Relaxed point defects in Cu2HgSiSSe3 (Pmn21)

Each is one defect in a periodic cell, named by the atoms that it adds and removes. Nearby atoms may have rearranged, and its site needn't be the most stable one. Unless it was free, the lattice is the bulk crystal's, which may come from another functional.

Cu in place of one Hg atom (Cu17Hg7S8Se24Si8, charge -1), relaxed in r2SCAN:
64
Lattice="7.9316 6.7568 -6.4703 7.9316 -6.7568 -6.4703 -7.9316 6.7568 -6.4703" pbc="T T T"
Cu 5.864 5.55 -16.123
Se 7.933 4.37 -15.597
Se 6.136 7.847 -15.308
S 3.96 4.823 -15.118
Si 3.898 4.627 -12.966
Cu 6.042 1.197 -12.893
Cu 9.824 1.2 -12.891
Cu 1.869 1.276 -12.867
Cu 13.998 1.276 -12.866
Cu -0.002 4.226 -12.914
Hg 7.93 4.386 -12.928
Cu 1.87 7.876 -12.871
Cu 6.029 8.018 -12.876
Se 3.98 2.395 -12.382
Se 11.885 2.396 -12.382
Se 3.929 9.152 -12.382
Se 2.001 5.567 -12.143
Se 5.725 5.716 -12.066
S 7.931 1.972 -11.895
S 0.001 2.151 -11.923
S 0 8.727 -11.884
Si 0 2.191 -9.779
Cu 2.069 -1.202 -9.653
Si 7.931 2.137 -9.74
Hg 3.976 2.429 -9.731
Hg 11.889 2.427 -9.731
Cu -2.077 5.545 -9.723
Cu 5.862 5.54 -9.657
Cu 2.079 5.551 -9.727
Si 0 8.903 -9.734
Hg 3.992 9.208 -9.724
Cu 5.932 -1.278 -9.611
Cu 9.929 -1.274 -9.612
Se 0.001 4.399 -9.124
Se 7.933 4.361 -9.135
Se 7.932 -2.426 -8.882
Se 1.797 1.091 -8.835
Se 6.126 1.059 -8.833
Se 9.737 1.061 -8.832
Se -1.814 7.822 -8.845
Se 1.814 7.824 -8.842
Se 6.119 7.819 -8.812
S 3.97 -1.935 -8.647
S -3.956 4.816 -8.648
S 3.954 4.818 -8.648
Si 4.033 -2.129 -6.494
Hg 0.001 4.293 -6.506
Hg 7.932 4.344 -6.476
Si -3.964 4.63 -6.496
Si 3.964 4.63 -6.497
Cu 6.065 1.115 -6.402
Cu 1.903 1.266 -6.404
Se 4.005 2.395 -5.913
Se 5.936 -1.195 -5.671
Se 2.205 -1.04 -5.598
Se -5.779 5.725 -5.6
Se -2.145 5.675 -5.56
Se 2.145 5.675 -5.561
Se 5.779 5.725 -5.6
S -0.001 1.965 -5.359
Hg 3.94 2.452 -3.254
Cu 2.072 -1.212 -3.189
Si -0.001 2.19 -3.201
Se 1.813 1.064 -2.341

Cu in place of one Si atom (Cu17Hg8S8Se24Si7, charge -3), loosely relaxed in r2SCAN:
64
Lattice="7.9316 6.7568 -6.4703 7.9316 -6.7568 -6.4703 -7.9316 6.7568 -6.4703" pbc="T T T"
Hg 4.189 9.08 -16.16
Cu 5.819 5.572 -16.103
Se 7.931 4.384 -15.657
Se 6.141 7.759 -15.246
S 3.923 4.79 -15.104
Cu 1.898 1.238 -12.984
Cu 13.987 1.218 -12.991
Hg 7.933 4.35 -13.004
Si 3.946 4.613 -12.965
Cu 6.021 1.221 -12.888
Cu 9.842 1.224 -12.882
Cu 1.909 7.978 -12.9
Cu 6.007 7.969 -12.9
Hg 0.003 11.131 -12.939
Se 3.964 2.401 -12.377
Se 11.908 2.394 -12.383
Se 3.965 9.18 -12.386
Se 2.144 5.693 -12.083
Se 5.775 5.667 -12.065
S 0.004 1.906 -12.031
S 7.929 1.955 -11.892
S -0.001 8.709 -11.891
Cu -0.002 2.164 -9.829
Cu 5.869 -1.195 -9.657
Cu 9.996 -1.191 -9.661
Si 7.933 2.127 -9.738
Hg 3.742 2.326 -9.685
Cu -2.049 5.536 -9.651
Cu 2.048 5.537 -9.654
Cu 5.87 5.513 -9.667
Si 0.001 8.911 -9.743
Hg 3.922 9.222 -9.748
Cu 2.114 -1.184 -9.636
Se 7.933 -2.384 -9.205
Se 0.001 4.449 -9.212
Se 7.932 4.354 -9.14
Se 6.116 1.092 -8.852
Se 6.104 7.828 -8.924
Se 1.787 0.999 -8.772
Se 9.748 1.092 -8.848
Se -1.811 7.854 -8.832
Se 1.811 7.851 -8.828
S -3.97 4.817 -8.667
S 3.968 4.818 -8.667
S 4.007 -1.968 -8.634
Hg -0.002 4.318 -6.685
Hg 7.937 -2.623 -6.529
Si 3.989 -2.148 -6.494
Si -3.969 4.647 -6.527
Si 3.97 4.645 -6.527
Cu 1.926 1.213 -6.427
Cu 6.025 1.217 -6.432
Se 3.969 2.422 -5.915
Se 2.16 -1.092 -5.596
Se 5.79 -1.065 -5.611
Se -5.768 5.718 -5.598
Se -2.171 5.693 -5.594
Se 2.171 5.692 -5.598
Se 5.77 5.714 -5.596
S 0 1.96 -5.457
Si 0.001 2.15 -3.33
Hg 4.006 2.466 -3.278
Cu 2.061 -1.239 -3.197
Se 1.828 1.072 -2.448

Cu in place of one Si atom (Cu17Hg8S8Se24Si7, charge -2, atomic moments summing to 0.9 μB), relaxed in r2SCAN:
64
Lattice="7.9316 6.7568 -6.4703 7.9316 -6.7568 -6.4703 -7.9316 6.7568 -6.4703" pbc="T T T"
Hg 4.192 9.079 -16.152
Cu 5.818 5.56 -16.102
Se 7.931 4.376 -15.66
Se 6.176 7.736 -15.235
S 3.925 4.794 -15.109
Cu 1.906 1.224 -12.992
Cu 13.968 1.214 -12.996
Hg 7.932 4.347 -13.006
Si 3.945 4.612 -12.963
Cu 6.022 1.226 -12.883
Cu 9.843 1.23 -12.879
Cu 1.907 7.984 -12.901
Cu 6.02 7.974 -12.898
Se 3.959 2.398 -12.364
Se 11.909 2.396 -12.368
Se 3.97 9.174 -12.389
S 0.001 1.905 -12.054
Se 2.144 5.699 -12.085
Se 5.773 5.67 -12.067
S 7.93 1.964 -11.89
S 0 8.711 -11.892
Cu 0 2.161 -9.844
Hg 3.93 9.22 -9.751
Cu 5.872 -1.191 -9.657
Cu 9.992 -1.188 -9.659
Si 7.933 2.14 -9.74
Hg 3.741 2.324 -9.677
Cu -2.052 5.543 -9.658
Cu 2.053 5.545 -9.659
Cu 5.864 5.511 -9.666
Si 0.002 8.904 -9.742
Cu 2.113 -1.193 -9.633
Se 7.933 -2.38 -9.191
Se 0.002 4.448 -9.207
Se 7.933 4.364 -9.14
Se 6.107 1.097 -8.854
Se 9.759 1.097 -8.852
Se 6.105 7.827 -8.926
Se 1.754 0.982 -8.761
Se -1.815 7.852 -8.831
Se 1.819 7.852 -8.828
S -3.965 4.799 -8.672
S 3.964 4.8 -8.671
S 4.004 -1.961 -8.639
Hg 0 4.341 -6.675
Hg 7.935 -2.599 -6.52
Si 3.989 -2.146 -6.494
Hg 7.932 4.365 -6.47
Si -3.959 4.641 -6.527
Si 3.96 4.64 -6.526
Cu 1.913 1.219 -6.424
Cu 6.027 1.224 -6.433
Se 3.964 2.416 -5.918
Se 2.16 -1.087 -5.599
Se 5.789 -1.059 -5.613
Se -5.764 5.707 -5.603
Se -2.162 5.694 -5.597
Se 2.164 5.694 -5.6
Se 5.766 5.707 -5.602
S -0.001 1.974 -5.449
Si 0.001 2.157 -3.319
Hg 4.003 2.462 -3.28
Cu 2.069 -1.242 -3.199
Se 1.828 1.07 -2.453

Hg in place of one S atom (Cu16Hg9S7Se24Si8, charge +2), relaxed in r2SCAN:
64
Lattice="7.9316 6.7568 -6.4703 7.9316 -6.7568 -6.4703 -7.9316 6.7568 -6.4703" pbc="T T T"
Cu 5.867 5.545 -16.122
Se 7.936 4.372 -15.652
Se 6.083 7.802 -15.236
S 3.959 4.806 -15.144
Cu 2.271 1.041 -13.171
Cu 13.598 1.044 -13.17
Hg 7.938 4.279 -13.02
Si 3.967 4.627 -13.004
Cu 6.017 1.226 -12.889
Cu 9.844 1.228 -12.889
Cu 1.896 7.968 -12.892
Cu 5.99 7.961 -12.795
Se 3.936 9.175 -12.401
Se 3.977 2.419 -12.335
Se 11.888 2.416 -12.338
Se 2.171 5.703 -12.053
Se 5.792 5.66 -12.098
Hg 0.004 1.854 -12.043
S 7.93 1.94 -11.903
S 0.001 8.7 -11.889
Si 7.933 2.135 -9.755
Hg -3.877 9.224 -9.763
Hg 3.882 9.222 -9.769
Cu 5.858 -1.207 -9.666
Cu 10.015 -1.198 -9.672
Hg 4.004 2.458 -9.676
Hg 11.861 2.459 -9.679
Cu 5.871 5.465 -9.706
Si 0.003 8.902 -9.744
Cu 2.072 -1.206 -9.65
Cu -2.059 5.555 -9.644
Cu 2.058 5.556 -9.643
Si 0.002 2.144 -9.452
Se 7.938 -2.362 -9.234
Se 7.933 4.356 -9.155
Se 0 4.391 -9.13
Se 6.092 7.803 -8.991
Se 1.85 1.047 -8.759
Se 6.13 1.059 -8.836
Se 9.737 1.061 -8.831
Se -1.802 7.824 -8.827
Se 1.808 7.825 -8.825
S 3.976 -1.954 -8.674
S -3.966 4.832 -8.666
S 3.966 4.833 -8.667
Hg 7.937 -2.142 -6.641
Si 3.973 -2.132 -6.534
Hg 7.936 4.264 -6.53
Si -3.971 4.638 -6.526
Si 3.979 4.638 -6.526
Cu 6.043 1.206 -6.428
Hg 0.003 4.41 -6.44
Cu 1.959 1.204 -6.317
Se 4.008 2.419 -5.926
Se 2.149 -1.098 -5.627
Se 5.768 -1.055 -5.582
Se -5.801 5.7 -5.598
Se -2.176 5.709 -5.6
Se 2.184 5.71 -5.604
Se 5.808 5.7 -5.6
S 0.006 1.987 -5.453
Si 0.001 2.16 -3.317
Cu 2.062 -1.289 -3.234
Se 1.842 1.047 -2.521

Hg in place of one S atom (Cu16Hg9S7Se24Si8, charge -2), loosely relaxed in r2SCAN:
64
Lattice="7.9316 6.7568 -6.4703 7.9316 -6.7568 -6.4703 -7.9316 6.7568 -6.4703" pbc="T T T"
Cu 5.827 5.592 -16.079
Hg 4.038 9.157 -16.12
Se 7.934 4.409 -15.649
Se 6.104 7.812 -15.173
S 3.939 4.826 -15.098
Cu 2.376 1.141 -13.22
Cu 13.456 1.103 -13.211
Hg 7.943 4.379 -13.002
Si 3.951 4.722 -12.951
Cu 9.838 1.24 -12.903
Cu 6.038 1.251 -12.91
Cu 1.841 8.016 -12.919
Hg 0.002 11.509 -12.903
Hg 0.062 3.691 -12.75
Cu 6.015 7.993 -12.805
Se 3.967 9.18 -12.412
Se 4.039 2.49 -12.325
Se 11.828 2.489 -12.315
Hg -0.012 0.939 -12.149
Se 5.814 5.693 -12.059
Se 2.167 5.774 -12.095
S 7.938 1.986 -11.913
S 0.003 8.901 -11.929
Si -0.003 2.035 -9.811
Si 7.932 2.164 -9.762
Si -0.001 8.946 -9.787
Hg -3.878 9.247 -9.76
Hg 3.884 9.243 -9.763
Cu 5.884 -1.214 -9.658
Cu 9.977 -1.217 -9.657
Hg 3.894 2.395 -9.654
Cu -2.023 5.536 -9.717
Cu 2.028 5.538 -9.702
Cu 5.858 5.468 -9.653
Cu 2.105 -1.16 -9.619
Se 0.002 4.311 -9.199
Se 7.929 -2.358 -9.145
Se 7.936 4.364 -9.126
Se 6.089 7.822 -9.01
Se 6.131 1.087 -8.857
Se 9.735 1.085 -8.863
Se -1.78 7.833 -8.853
Se 1.78 7.836 -8.849
Se 1.824 1.055 -8.703
S -3.91 4.836 -8.664
S 3.916 4.826 -8.66
S 3.99 -1.93 -8.637
Hg -0.004 4.366 -6.599
Si 3.997 -2.042 -6.49
Si -3.806 4.63 -6.523
Si 3.809 4.614 -6.52
Cu 6.103 1.233 -6.437
Cu 1.918 1.236 -6.333
Se 3.973 2.407 -5.941
Se 2.141 -1.064 -5.591
Se 5.8 -1.02 -5.642
Se -2.064 5.728 -5.596
Se 2.065 5.712 -5.597
Se 5.521 5.729 -5.554
Se -5.521 5.751 -5.564
S -0.001 1.99 -5.438
Si 0.001 2.245 -3.314
Cu 2.079 -1.285 -3.186
Se 1.848 1.067 -2.55

Hg in place of one S atom (Cu16Hg9S7Se24Si8, charge +1, atomic moments summing to 0.6 μB), relaxed in r2SCAN:
64
Lattice="7.9316 6.7568 -6.4703 7.9316 -6.7568 -6.4703 -7.9316 6.7568 -6.4703" pbc="T T T"
Cu 5.859 5.559 -16.112
Hg 3.986 9.188 -16.137
Se 7.936 4.377 -15.646
Se 6.084 7.794 -15.197
S 3.957 4.805 -15.127
Cu 2.262 1.066 -13.179
Cu 13.611 1.07 -13.176
Hg 7.938 4.306 -13.004
Si 3.958 4.634 -12.984
Cu 6.019 1.227 -12.889
Cu 9.843 1.229 -12.888
Cu 1.898 7.968 -12.893
Cu 5.988 7.973 -12.798
Se 3.932 9.186 -12.392
Se 3.981 2.421 -12.33
Se 11.884 2.419 -12.333
Hg 0.007 1.902 -12.094
Se 2.151 5.7 -12.061
Se 5.785 5.665 -12.082
S 7.931 1.944 -11.902
S 0.002 8.7 -11.89
Si 7.933 2.133 -9.753
Hg -3.882 9.226 -9.753
Hg 3.887 9.224 -9.757
Cu 5.841 -1.192 -9.67
Cu 10.031 -1.185 -9.675
Hg 3.947 2.43 -9.664
Cu 5.869 5.458 -9.694
Si 0.002 8.907 -9.744
Cu 2.08 -1.191 -9.638
Si 0.002 2.098 -9.553
Cu -2.049 5.54 -9.648
Cu 2.049 5.542 -9.648
Se 7.937 -2.347 -9.306
Se 0.001 4.362 -9.119
Se 7.932 4.351 -9.143
Se 6.096 7.804 -9.003
Se 6.125 1.07 -8.837
Se 9.742 1.071 -8.834
Se -1.797 7.819 -8.827
Se 1.801 7.82 -8.826
S 3.978 -1.954 -8.656
Se 1.85 1.039 -8.719
S -3.965 4.828 -8.66
S 3.964 4.828 -8.661
Hg 7.935 -2.269 -6.685
Si 3.98 -2.124 -6.513
Hg 7.936 4.284 -6.51
Hg 0.003 4.366 -6.473
Si -3.974 4.651 -6.519
Si 3.981 4.651 -6.519
Cu 6.042 1.206 -6.426
Cu 1.961 1.219 -6.321
Se 4.013 2.431 -5.918
Se 2.154 -1.092 -5.61
Se 5.787 -1.06 -5.59
Se -5.802 5.723 -5.594
Se -2.174 5.71 -5.604
Se 2.179 5.71 -5.608
Se 5.809 5.724 -5.596
S 0.005 1.964 -5.458
Si 0.002 2.169 -3.327
Cu 2.063 -1.298 -3.221
Se 1.84 1.048 -2.534

Hg in place of one S atom (Cu16Hg9S7Se24Si8, charge -1, atomic moments summing to 0.6 μB), loosely relaxed in r2SCAN:
64
Lattice="7.9316 6.7568 -6.4703 7.9316 -6.7568 -6.4703 -7.9316 6.7568 -6.4703" pbc="T T T"
Cu 5.848 5.575 -16.109
Hg 4.036 9.179 -16.142
Se 7.932 4.372 -15.649
S 3.953 4.808 -15.112
Se 6.062 7.777 -15.111
Cu 13.582 1.118 -13.227
Cu 2.234 1.168 -13.234
Hg 7.95 4.39 -12.985
Si 3.959 4.678 -12.962
Cu 6.023 1.245 -12.893
Cu 9.844 1.235 -12.885
Cu 1.879 7.971 -12.905
Hg 0.011 11.14 -12.931
Cu 5.949 8.024 -12.751
Se 3.901 9.228 -12.385
Se 3.988 2.446 -12.34
Se 11.872 2.446 -12.337
Se 2.169 5.727 -12.08
Se 5.791 5.684 -12.052
Hg -0.026 1.513 -11.99
S 7.933 1.976 -11.915
S 0 8.731 -11.889
Si 7.933 2.146 -9.764
Cu 5.828 -1.181 -9.671
Cu 10.03 -1.185 -9.668
Hg 3.889 2.414 -9.672
Cu -2.037 5.515 -9.703
Cu 2.043 5.524 -9.677
Cu 5.872 5.461 -9.662
Si 0 8.899 -9.748
Hg -3.862 9.221 -9.74
Hg 3.863 9.219 -9.741
Cu 2.083 -1.182 -9.648
Si -0.013 2.019 -9.575
Se 7.926 -2.322 -9.337
Se 0.004 4.302 -9.158
Se 7.938 4.355 -9.134
Se 6.1 7.827 -9.044
Se 6.122 1.087 -8.854
Se 9.742 1.084 -8.849
Se -1.785 7.797 -8.828
Se 1.785 7.805 -8.82
Se 1.852 1.018 -8.65
S -3.95 4.843 -8.664
S 3.956 4.832 -8.656
S 3.975 -1.949 -8.65
Hg 8.043 -2.805 -6.617
Si 4.004 -2.082 -6.5
Hg -0.003 4.411 -6.526
Si -3.956 4.684 -6.52
Si 3.957 4.657 -6.514
Cu 6.063 1.183 -6.433
Cu 1.978 1.265 -6.287
Se 4.034 2.444 -5.914
Se 2.173 -1.07 -5.589
Se 5.827 -1.078 -5.64
Se -2.179 5.741 -5.602
Se 2.183 5.725 -5.602
Se -5.764 5.787 -5.609
Se 5.765 5.759 -5.602
S -0.002 1.97 -5.492
Si -0.003 2.228 -3.375
Cu 2.065 -1.289 -3.201
Se 1.828 1.072 -2.586

Hg in place of one Se atom (Cu16Hg9S8Se23Si8, charge +2), relaxed in r2SCAN:
64
Lattice="7.9316 6.7568 -6.4703 7.9316 -6.7568 -6.4703 -7.9316 6.7568 -6.4703" pbc="T T T"
Cu 5.825 5.582 -16.158
Se 7.888 4.383 -15.621
Se 6.118 7.832 -15.32
S 3.967 4.773 -15.152
Cu 13.945 1.203 -12.955
Hg 7.803 4.263 -12.981
Si 3.941 4.634 -13.002
Cu 1.862 1.243 -12.87
Cu 6.017 1.238 -12.908
Cu 9.847 1.219 -12.894
Cu 1.924 8.006 -12.899
Cu 6.046 8.007 -12.924
Se 3.936 2.4 -12.385
Se 11.908 2.398 -12.396
Se 3.981 9.169 -12.405
Se 2.145 5.718 -12.091
Se 5.746 5.719 -12.094
S 7.937 1.925 -11.9
S -0.059 2 -11.94
S 0.022 8.724 -11.904
Cu 2.116 -1.616 -9.767
Si 7.97 2.143 -9.761
Si -0.126 2.232 -9.832
Hg 4.338 2.586 -9.807
Si 0.003 8.904 -9.761
Hg 3.959 9.215 -9.768
Cu 5.91 -1.242 -9.691
Cu 10.018 -1.226 -9.676
Hg 11.822 2.449 -9.749
Cu -2.063 5.549 -9.653
Cu 5.819 5.513 -9.686
Cu 2.039 5.611 -9.684
Se 7.948 -2.398 -9.177
Se 7.908 4.364 -9.173
Se 0.017 4.396 -9.145
Se 6.086 7.813 -8.881
Hg 1.905 0.94 -8.776
Se 6.191 1.013 -8.814
Se 9.75 1.041 -8.831
Se -1.797 7.827 -8.846
Se 1.821 7.866 -8.836
S 4.004 -1.889 -8.662
S -3.974 4.814 -8.677
S 3.908 4.828 -8.678
Hg 7.943 -2.351 -6.546
Si 3.975 -2.139 -6.508
Hg -0.045 4.347 -6.48
Hg 7.879 4.313 -6.536
Si -3.973 4.636 -6.527
Si 3.935 4.636 -6.522
Cu 6.074 1.206 -6.418
Cu 2.021 1.167 -6.055
Se 4.012 2.395 -5.958
Se 2.102 -1.137 -5.633
Se 5.771 -1.058 -5.589
Se -5.81 5.69 -5.617
Se -2.176 5.719 -5.616
Se 2.13 5.687 -5.613
Se 5.753 5.699 -5.629
S 0.009 1.962 -5.424
Si -0.017 2.133 -3.27
Hg 3.942 2.389 -3.265
Cu 2.051 -1.215 -3.195
Se 1.791 1.054 -2.349

Hg in place of one Se atom (Cu16Hg9S8Se23Si8, charge -2), loosely relaxed in r2SCAN:
64
Lattice="7.9316 6.7568 -6.4703 7.9316 -6.7568 -6.4703 -7.9316 6.7568 -6.4703" pbc="T T T"
Cu 5.751 5.411 -16.164
Hg 4.089 9.088 -16.172
Se 7.931 4.436 -15.678
Se 6.085 7.623 -15.228
S 3.867 4.82 -15.065
Hg 7.935 4.352 -13.008
Cu 13.999 1.345 -12.93
Cu 1.856 1.357 -12.933
Si 3.951 4.681 -12.913
Cu 1.905 8.074 -12.908
Hg 0.004 11.227 -12.874
Cu 6 1.212 -12.799
Cu 9.866 1.214 -12.802
Cu 6.098 7.908 -12.844
Se 3.919 2.427 -12.354
Se 11.946 2.429 -12.356
Se 4.04 9.123 -12.421
Se 5.821 5.642 -12.023
Se 2.242 5.849 -12.036
S 7.933 1.974 -11.863
S 0 8.758 -11.891
S -0.002 0.875 -11.798
Hg -0.007 4.16 -10.193
Si -0.007 1.716 -9.86
Si 0.004 8.983 -9.757
Hg 4.097 9.266 -9.799
Cu 2.176 -1.337 -9.696
Cu 5.949 -1.211 -9.674
Cu 9.911 -1.209 -9.674
Si 7.932 2.172 -9.724
Hg 3.838 2.336 -9.7
Cu -2.169 5.85 -9.662
Cu 2.153 5.836 -9.651
Cu 5.813 5.485 -9.606
Se 7.931 -2.443 -9.178
Se 7.934 4.384 -9.1
Se 6.137 7.798 -8.858
Se 1.84 0.874 -8.756
Se 6.122 1.092 -8.844
Se 9.739 1.09 -8.841
Se -1.849 8.048 -8.781
Se 1.858 8.049 -8.783
S -3.864 4.751 -8.679
S 3.866 4.753 -8.677
S 4.059 -1.937 -8.599
Hg 0.009 5.358 -7.75
Hg 7.943 -2.935 -6.481
Si -3.795 4.591 -6.514
Si 3.799 4.589 -6.513
Si 3.985 -2.074 -6.447
Cu 1.835 1.153 -6.372
Cu 6.026 1.316 -6.44
Se 3.892 2.365 -5.948
Se -1.985 5.633 -5.653
Se 1.992 5.635 -5.652
Se 2.117 -1.114 -5.555
Se 5.7 -0.912 -5.573
Se -5.599 5.63 -5.64
Se 5.604 5.622 -5.635
S 0 2.082 -5.486
Si 0.001 2.131 -3.391
Hg 3.848 2.511 -3.325
Cu 2.123 -1.269 -3.138
Se 1.799 1.043 -2.389

Hg in place of one Se atom (Cu16Hg9S8Se23Si8, charge -4), loosely relaxed in r2SCAN:
64
Lattice="7.9316 6.7568 -6.4703 7.9316 -6.7568 -6.4703 -7.9316 6.7568 -6.4703" pbc="T T T"
Cu 10.137 4.847 -16.086
Cu 5.873 5.621 -16.134
Se 7.883 4.101 -15.742
Se 5.791 7.936 -15.425
S 3.986 4.779 -15.171
Cu 9.691 1.154 -13.037
Cu 14.018 1.241 -13.048
Se 11.856 2.533 -13.044
Si 4.012 4.539 -13.026
Hg 8.11 4.688 -13.005
Cu 2.012 7.96 -12.994
Cu 6.036 8.024 -13.015
Cu 6.102 1.283 -12.891
Hg 0.089 11.083 -12.887
Cu 1.974 1.306 -12.793
Se 4.062 2.418 -12.306
Se 4.013 9.186 -12.323
Se 2.232 5.666 -12.125
Se 5.746 5.738 -12.127
S -0.029 2.003 -11.967
S 7.992 2.155 -11.954
S 0.058 8.609 -12.016
Se 2.212 -1.026 -11.939
Hg 11.812 2.652 -10.328
Si -0.049 8.651 -9.852
Si -0.093 1.913 -9.784
Si 8.006 2.144 -9.779
Cu 5.967 5.478 -9.756
Cu 10.025 -1.192 -9.665
Cu 2.083 5.187 -9.739
Cu 5.894 -1.123 -9.623
Cu -2.07 5.397 -9.609
Hg 3.824 9.447 -9.493
Hg 2.934 2.255 -9.376
Se 7.927 -2.364 -9.23
Se -0.026 4.205 -9.186
Se 7.978 4.362 -9.086
Se 6.141 1.226 -8.999
Se 6.205 7.769 -8.971
Se 9.847 1.111 -8.927
Se 1.619 7.498 -8.935
Se -1.876 7.721 -8.853
S 4.056 5.055 -8.648
S 3.931 -1.078 -8.485
S -3.957 4.804 -8.525
Hg 0.936 0.164 -8.21
Hg 7.994 -2.395 -6.565
Si 4.043 -1.91 -6.552
Cu 6.137 1.158 -6.612
Hg 0.015 4.38 -6.564
Si 4.026 4.731 -6.589
Si -3.914 4.621 -6.434
Cu 2.079 1.213 -6.018
Se 4.087 2.471 -6.015
Se -2.094 5.741 -5.57
Se 2.197 5.725 -5.609
Se 5.832 5.767 -5.617
Se 5.89 -1.044 -5.55
S 0.039 1.981 -5.448
Se 2.425 -1.048 -5.232
Si 0.02 2.148 -3.289
Hg 4.023 2.39 -3.339
Cu 2.055 -1.165 -2.873
Se 1.851 1.172 -2.308

Hg in place of one Se atom (Cu16Hg9S8Se23Si8, charge +1, atomic moments summing to 0.6 μB), relaxed in r2SCAN:
64
Lattice="7.9316 6.7568 -6.4703 7.9316 -6.7568 -6.4703 -7.9316 6.7568 -6.4703" pbc="T T T"
Cu 5.818 5.582 -16.166
Se 7.888 4.391 -15.622
Se 6.052 7.829 -15.318
S 3.958 4.79 -15.139
Cu 13.941 1.217 -12.978
Hg 7.802 4.272 -12.978
Si 3.934 4.628 -12.993
Cu 6.014 1.25 -12.903
Cu 9.844 1.218 -12.896
Cu 1.852 1.254 -12.876
Cu 1.919 7.993 -12.902
Cu 6.039 8.003 -12.922
Se 3.941 2.408 -12.375
Se 11.9 2.405 -12.409
Se 3.97 9.177 -12.406
Se 2.131 5.708 -12.092
Se 5.74 5.719 -12.09
S -0.074 2.001 -11.954
S 7.94 1.931 -11.896
S 0.024 8.729 -11.895
Cu 2.123 -1.613 -9.763
Si -0.085 2.131 -9.804
Si 7.987 2.139 -9.754
Hg 11.88 2.479 -9.762
Si 0.004 8.908 -9.753
Hg 3.955 9.2 -9.767
Cu 5.904 -1.231 -9.7
Cu 10.014 -1.208 -9.672
Hg 4.256 2.488 -9.733
Cu -2.075 5.54 -9.661
Cu 5.818 5.496 -9.689
Cu 2.011 5.578 -9.68
Se 7.948 -2.393 -9.18
Se -0.021 4.363 -9.181
Se 7.912 4.363 -9.17
Se 6.097 7.808 -8.902
Hg 2.027 0.999 -8.781
Se 6.245 1 -8.803
Se 9.787 1.073 -8.843
Se -1.792 7.827 -8.843
Se 1.814 7.849 -8.839
S 4.013 -1.919 -8.666
S -3.982 4.838 -8.662
S 3.909 4.832 -8.677
Hg -0.045 4.345 -6.55
Hg 7.92 -2.392 -6.541
Si 3.966 -2.136 -6.515
Hg 7.877 4.322 -6.529
Si -3.981 4.644 -6.518
Si 3.936 4.646 -6.527
Cu 6.074 1.21 -6.415
Cu 2.031 1.176 -6.053
Se 4.024 2.415 -5.923
Se 2.099 -1.134 -5.63
Se 5.756 -1.053 -5.6
Se -5.814 5.704 -5.61
Se -2.173 5.72 -5.621
Se 2.123 5.684 -5.612
Se 5.752 5.716 -5.634
S 0.009 1.97 -5.438
Si -0.007 2.142 -3.284
Cu 2.046 -1.211 -3.193
Hg 3.965 2.417 -3.245
Se 1.798 1.065 -2.358

Hg in place of one Se atom (Cu16Hg9S8Se23Si8, charge -1, atomic moments summing to 0.7 μB), loosely relaxed in r2SCAN:
64
Lattice="7.9316 6.7568 -6.4703 7.9316 -6.7568 -6.4703 -7.9316 6.7568 -6.4703" pbc="T T T"
Cu 5.783 5.473 -16.163
Hg 4.037 9.105 -16.182
Se 7.933 4.448 -15.658
Se 6.102 7.699 -15.247
S 3.899 4.831 -15.084
Hg 7.934 4.341 -12.995
Cu 1.891 1.341 -12.939
Cu 13.965 1.334 -12.939
Si 3.95 4.669 -12.929
Cu 1.898 8.042 -12.895
Hg 0.002 11.21 -12.879
Cu 6.011 1.206 -12.798
Cu 9.853 1.208 -12.797
Cu 6.111 7.917 -12.845
Se 3.934 2.424 -12.359
Se 11.93 2.425 -12.359
Se 4.027 9.102 -12.419
Se 2.174 5.781 -12.054
Se 5.807 5.654 -12.026
S -0.003 0.919 -11.863
S 7.931 1.98 -11.856
S -0.001 8.758 -11.889
Hg -0.002 4.204 -10.144
Si -0.003 1.737 -9.92
Si 0.002 8.992 -9.754
Hg 4.094 9.268 -9.799
Cu 2.15 -1.276 -9.698
Cu 5.946 -1.23 -9.667
Cu 9.915 -1.229 -9.666
Si 7.932 2.166 -9.714
Hg 3.891 2.352 -9.711
Cu -2.178 5.856 -9.664
Cu 2.173 5.856 -9.661
Cu 5.815 5.481 -9.607
Se 7.931 -2.456 -9.122
Se 7.933 4.378 -9.094
Se 6.128 7.794 -8.866
Se 1.826 0.946 -8.776
Se 6.123 1.077 -8.839
Se 9.738 1.076 -8.835
Se -1.845 8.044 -8.781
Se 1.851 8.049 -8.781
S -3.869 4.752 -8.673
S 3.869 4.755 -8.671
S 4.029 -1.927 -8.616
Hg 0.012 5.336 -7.682
Hg 7.94 -2.976 -6.489
Si 3.986 -2.087 -6.46
Si -3.804 4.578 -6.509
Si 3.808 4.577 -6.508
Cu 1.821 1.163 -6.374
Cu 6.032 1.287 -6.429
Se 3.905 2.346 -5.947
Se 2.129 -1.101 -5.558
Se 5.763 -0.974 -5.585
Se -5.607 5.627 -5.642
Se -1.993 5.626 -5.64
Se 1.998 5.627 -5.639
Se 5.611 5.622 -5.636
S -0.001 2.115 -5.477
Si 0.002 2.111 -3.381
Hg 3.848 2.513 -3.326
Cu 2.119 -1.273 -3.139
Se 1.808 1.038 -2.395
